Computed properties of Ca2IrH5 (I4mm)

This crystal was derived from Sr2IrH5 (I4mm; itself a constructed crystal) by replacing Sr by Ca.

VASP relaxed the cell in r2SCAN, with PBE PAW potentials (H, Ca_sv, Ir), a 520 eV cutoff, Gaussian smearing of 0.02 eV. That geometry also served for the hybrid HSE06 (Quantum ESPRESSO).

Computing times, on virtual CPUs of a shared Intel Xeon server
Method | k-points | One run
r2SCAN (VASP) | 6×6×6 | not given
SCAN (GPAW) | 6×6×6 | 3.4 min on 2 CPUs
HSE06 (Quantum ESPRESSO) | 4×4×4 | not given
HSE12s (VASP) | 3×3×3 | not given
RPA@r2SCAN (VASP) | n/a | not given
One run is the wall time to compute the 8-atom cell from scratch, at fixed geometry with those k-points, plus any analysis of its bands, orbitals and charges, which differs between methods. Semilocal runs correct the energies, forces and stresses of HSE12s (VASP) for a coarse k-mesh, and a single run's time leaves them out. The RPA's time for a cell covers about twenty starts of its program, on the primitive cell and several k-meshes, which count as one run.

Spin-orbit coupling is left out of the gap, though the crystal holds Ir. A mobility here is the drift mobility that phonons alone allow, with no impurities, defects or alloy disorder; a Hall mobility can be 0.6 to 2 times that. It is from the Boltzmann equation at the r2SCAN geometry, with bands fitted to a separate HSE06 run and spin–orbit coupling added. The phonons and couplings are PBEsol's, as the program for them takes no meta-GGA. The phonons are adjusted to match the speeds of sound and zone-centre vibrations of r2SCAN (VASP), and PBEsol's permittivity is lowered by a rule tuned to measured ones. In tests with r2SCAN the mobility was 0.7 to 1.2 times the highest measured one for the purest crystals (Si, Ge, GaAs and InP). Across 33 crystals this ratio was typically 1.3, as it was with PBEsol, and between 0.8 and 5 in four cases out of five. A change of under about 10% can be numerical. For electrons, two kinds of valley lie so close in energy that HSE06's usual error could change the mobility greatly.

The crystal is tetragonal (I4mm). Its primitive cell in extended XYZ format, in Å:
8
Lattice="-2.5179 2.5179 3.7207 2.5179 -2.5179 3.7207 2.5179 2.5179 -3.7207" pbc="T T T"
H 0 0 0.086
H 1.185 1.185 1.921
H -1.185 1.185 1.921
H 1.333 1.333 -1.8
H 1.185 -1.185 1.921
Ca 0 2.518 0.012
Ca 2.518 0 0.012
Ir 0 0 1.838

Band gap (eV): r2SCAN gives 1.01, HSE06 gives 1.58
Formation energy (eV/atom): r2SCAN gives −0.721
Volume per atom (Å³): r2SCAN gives 11.79
Electron mobility at 300 K (mean over directions), in cm²/(V s): r2SCAN gives 39.1

In r2SCAN the gap is direct; the conduction edge is mainly Ir d.

At 0 K, r2SCAN finds no imaginary vibration at the zone centre. The RPA's numerical error is about 5 meV per atom in a crystal with a clear gap and 15 in one without, or at times three times that, so it doesn't resolve smaller differences. In RPA@r2SCAN (VASP), at the r2SCAN geometry, this crystal's formation energy from the elements is −0.623 eV/atom.